Relaxed structures from a DFT study of gaseous SiEtF; name: ethylfluorosilicon

They can include metastable forms and fragments. An ion may have rearranged or come apart. Learned potentials proposed many of the starting structures.

The neutral form of SiEtF (2 C, 1 F, 5 H and 1 Si atoms, singlet), relaxed in ωB97X-D3(BJ):
9
pbc="F F F"
Si 0.293 -1.845 -0.296
C -0.852 0.783 -0.172
C 0.409 -0.018 0.167
H -1.07 0.746 -1.244
H -1.729 0.384 0.347
H -0.756 1.835 0.107
H 0.64 0.034 1.241
H 1.294 0.394 -0.337
F 1.772 -2.314 0.188

The cation of SiEtF (2 C, 1 F, 5 H and 1 Si atoms, charge +1, doublet), relaxed in ωB97X-D3(BJ):
9
pbc="F F F"
Si 0.815 0.918 1.443
C 0.008 -0.509 -0.817
C -0.501 -0.129 0.578
H 0.244 0.365 -1.424
H 0.875 -1.169 -0.776
H -0.801 -1.056 -1.31
H -0.734 -0.974 1.23
H -1.36 0.559 0.563
F 1.454 1.994 0.513

The anion of SiEtF (2 C, 1 F, 5 H and 1 Si atoms, charge -1, doublet), relaxed in ωB97X-D3(BJ):
9
pbc="F F F"
Si -1.823 0.905 -0.093
C 0.587 -0.772 -0.167
C 0.111 0.685 -0.212
H 0.166 -1.34 -1.004
H 1.683 -0.874 -0.208
H 0.241 -1.254 0.753
H 0.58 1.248 0.608
H 0.438 1.162 -1.147
F -1.983 0.242 1.47
